Relaxed point defects in Li2Mo3Se4 (P-1)

Each is one defect in a periodic cell, named by the atoms that it adds and removes. Nearby atoms may have rearranged, and its site needn't be the most stable one. Unless it was free, the lattice is the bulk crystal's, which may come from another functional.

One Se vacancy (Li16Mo24Se31), relaxed in r2SCAN:
71
Lattice="-5.5277 -6.6934 -6.9738 -6.9513 7.3164 -6.7197 0.1136 14.6661 -13.5102" pbc="T T T"
Se -11.585 13.207 -24.794
Mo -9.408 13.362 -23.289
Mo -8.453 11.217 -22.116
Se -10.674 12.327 -21.303
Li -8.146 15.479 -20.717
Li -5.958 11.895 -20.309
Se -7.857 10.55 -19.532
Se -5.095 16.496 -18.849
Mo -10.095 11.709 -18.713
Se -8.224 7.064 -18.544
Se -8.867 14.067 -18.462
Se -11.641 5.803 -17.976
Se -5.321 12.789 -17.936
Mo -9.16 9.561 -17.53
Mo -7.231 4.926 -17.385
Mo -7.903 11.899 -17.298
Mo -4.327 10.663 -16.75
Li -6.471 14.775 -16.837
Mo -5.114 17.722 -16.578
Mo -9.488 5.997 -16.493
Li -5.634 7.585 -16.483
Mo -3.152 13.027 -16.453
Se -6.955 9.739 -16.13
Se -3.388 8.534 -15.49
Se -4.153 15.555 -15.413
Mo -8.515 3.849 -15.334
Mo -2.198 10.914 -15.244
Se -7.262 6.112 -15.075
Se -7.899 13.122 -15.021
Se -10.77 4.889 -14.502
Se -4.427 12.018 -14.443
Li -8.305 8.096 -13.951
Li -2.075 15.072 -13.901
Li -6.46 10.88 -13.722
Li -5.826 4.14 -13.638
Li -10.557 0.314 -13.176
Li -4.094 7.139 -13.15
Li -4.94 14.096 -13.028
Se -7.926 3.237 -12.745
Se -1.648 10.32 -12.647
Se -4.446 2.148 -12.196
Se -5.151 9.139 -12.084
Mo -10.147 4.296 -11.923
Se -8.29 -0.225 -11.844
Mo -3.889 11.416 -11.847
Se -8.95 6.776 -11.688
Se -5.365 5.501 -11.15
Mo -9.22 2.265 -10.756
Mo -7.273 -2.406 -10.659
Mo -2.92 9.265 -10.677
Li -5.959 0.54 -10.459
Mo -7.959 4.587 -10.515
Li -6.697 7.54 -10.389
Mo -4.438 3.372 -9.912
Mo -5.178 10.348 -9.798
Mo -3.184 5.707 -9.689
Se -6.987 2.485 -9.248
Se -0.749 9.485 -9.211
Se -3.471 1.205 -8.744
Se -4.208 8.199 -8.615
Mo -2.239 3.56 -8.51
Se -7.293 -1.17 -8.4
Se -8 5.815 -8.257
Se -4.451 4.728 -7.692
Li -2.025 7.776 -7.18
Li -6.544 3.698 -6.866
Li -4.146 -0.182 -6.453
Se -1.686 2.988 -5.919
Mo -3.93 4.095 -5.118
Mo -2.971 1.947 -3.944
Se -0.817 2.158 -2.454
